Relaxed surfaces of CuGa3Ni4 (Im-3m)

Miller indices refer to the conventional cell with roughly a = 5.7 Å. A slab's termination, or an adsorbate's site, needn't be the most stable one. Unless it was free, the lattice is the bulk crystal's, which may come from another functional.

A (211) slab (5 Cu, 15 Ga and 20 Ni atoms), relaxed in r2SCAN:
40
Lattice="4.9447 0 0 0 8.0746 0 0 0 25.7947" pbc="T T F"
Ga 4.862 1.948 7.129
Ni 2.372 2.057 7.397
Ga 3.369 4.103 8.127
Cu 3.361 8.043 8.205
Ni 0.852 3.98 8.333
Ni 0.871 0.119 8.386
Ga 1.784 6.097 9.057
Ni 4.287 6.02 9.353
Ni 4.074 1.989 9.484
Ga 1.606 2.072 9.562
Ni 2.507 4.13 10.542
Ni 2.539 8.024 10.54
Cu 0.021 4.009 10.602
Ga 0.056 8.034 10.603
Ga 3.285 2.026 11.738
Ni 0.899 6.025 11.701
Ga 3.349 6.059 11.704
Ni 0.804 1.991 11.8
Ga 1.648 4.028 12.897
Ni 4.121 4.06 12.897
Cu 1.648 8.039 12.897
Ni 4.121 8.058 12.897
Ni 2.492 1.991 13.995
Ga 0.012 2.026 14.057
Ni 2.397 6.025 14.094
Ga 4.892 6.059 14.09
Cu 3.276 4.009 15.192
Ga 3.241 8.034 15.192
Ni 0.789 4.13 15.253
Ni 0.757 8.024 15.255
Ga 1.691 2.072 16.233
Ni 4.167 1.989 16.311
Ni 3.954 6.02 16.441
Ga 1.513 6.097 16.738
Ni 2.425 0.119 17.408
Ni 2.445 3.98 17.462
Cu 4.88 8.043 17.59
Ga 4.872 4.103 17.668
Ni 0.924 2.057 18.398
Ga 3.379 1.948 18.666

A (321) slab (7 Cu, 21 Ga and 28 Ni atoms), relaxed in r2SCAN with the first 24 atoms held:
56
Lattice="4.9447 0 0 -1.6482 12.3341 0 0 0 25.5846" pbc="T T F"
Ni 0.824 0.441 10.885
Ga 3.296 0.441 10.885
Ga 0 6.608 10.885
Ni 2.472 6.608 10.885
Ni 0.824 4.405 11.648
Ga 3.296 4.405 11.648
Cu 0 10.572 11.648
Ni 2.472 10.572 11.648
Ga 1.648 2.203 12.411
Ni 4.121 2.203 12.411
Ni 0.824 8.37 12.411
Ga 3.296 8.37 12.411
Ga 0 0 13.174
Ni 2.472 0 13.174
Ni -0.824 6.167 13.174
Cu 1.648 6.167 13.174
Ga 0 3.965 13.937
Ni 2.472 3.965 13.937
Ni -0.824 10.132 13.937
Ga 1.648 10.132 13.937
Ni 0.824 1.762 14.7
Cu 3.296 1.762 14.7
Ga 0 7.929 14.7
Ni 2.472 7.929 14.7
Cu 1.5 11.409 7.187
Ni -0.962 11.364 7.387
Ga -0.072 9.112 7.68
Ni 2.395 9.278 7.985
Ga 1.637 1.007 8.478
Cu 3.288 7.031 8.554
Ni 4.1 0.776 8.678
Ni 0.83 7.083 8.718
Ga 1.682 4.801 9.177
Ni 0.767 11.012 9.403
Ni 4.147 4.897 9.466
Ga 3.267 10.978 9.479
Cu 0.147 2.666 9.957
Ni 2.629 2.657 10.05
Ni -0.881 8.771 10.131
Ga 1.581 8.824 10.157
Ga -0.019 11.903 15.443
Ni 2.44 11.927 15.453
Ni 0.688 5.72 15.576
Ga 3.186 5.704 15.607
Ni 4.077 3.502 16.131
Cu 3.324 9.76 16.117
Ni 0.862 9.717 16.163
Ga 1.611 3.546 16.347
Ni 2.364 1.305 16.907
Ni -0.876 7.584 16.884
Ga -0.116 1.44 17.106
Ga 1.596 7.434 17.11
Ni -0.909 11.578 17.614
Ga 1.565 11.59 17.901
Ni 2.386 9.387 18.206
Ga -0.148 9.369 18.393

A (111) slab (7 Cu, 21 Ga and 28 Ni atoms), relaxed in r2SCAN with the first 20 atoms held:
56
Lattice="8.0746 0 0 4.0373 6.9928 0 0 0 25.6775" pbc="T T F"
Cu 4.037 2.331 11.191
Ga 8.075 2.331 11.191
Ga 6.056 5.827 11.191
Ga 10.093 5.827 11.191
Ni 0 0 12.015
Ni 4.037 0 12.015
Ni 2.019 3.496 12.015
Ni 6.056 3.496 12.015
Ga 2.019 1.165 12.839
Ga 6.056 1.165 12.839
Ga 4.037 4.662 12.839
Cu 8.075 4.662 12.839
Ni 4.037 2.331 13.663
Ni 8.075 2.331 13.663
Ni 6.056 5.827 13.663
Ni 10.093 5.827 13.663
Cu 0 0 14.487
Ga 4.037 0 14.487
Ga 2.019 3.496 14.487
Ga 6.056 3.496 14.487
Ni 4.037 0.043 7.422
Ni 8.075 0.032 7.382
Ga 2.008 1.223 7.749
Ga 6.067 1.223 7.749
Ga 4.037 4.733 7.865
Cu 8.075 4.645 7.979
Ni 4.037 2.379 8.692
Ni 6.063 5.904 8.729
Ni 10.087 5.904 8.729
Ni 8.075 2.223 8.768
Ga 6.087 3.521 9.324
Ga 10.062 3.521 9.324
Ga 4.037 0.065 9.659
Cu 4.037 6.951 9.678
Ni 2.01 1.229 10.38
Ni 6.065 1.229 10.38
Ni 4.037 4.583 10.357
Ni 8.075 4.639 10.364
Ni 1.999 1.229 15.307
Ni 6.076 1.229 15.307
Ni 4.037 4.582 15.27
Ni 8.075 4.647 15.3
Ga 5.988 5.871 16.015
Ga 10.161 5.871 16.015
Cu 4.037 2.293 16.278
Ga 8.075 2.375 16.356
Ni 6.027 3.557 16.932
Ni 10.122 3.557 16.932
Ni 8.075 0.057 17.009
Ni 8.075 6.892 16.966
Ga 2.152 1.255 17.806
Ga 5.923 1.255 17.806
Cu 8.075 4.615 17.782
Ga 4.037 4.592 17.897
Ni 6.034 5.901 18.257
Ni 10.115 5.901 18.257
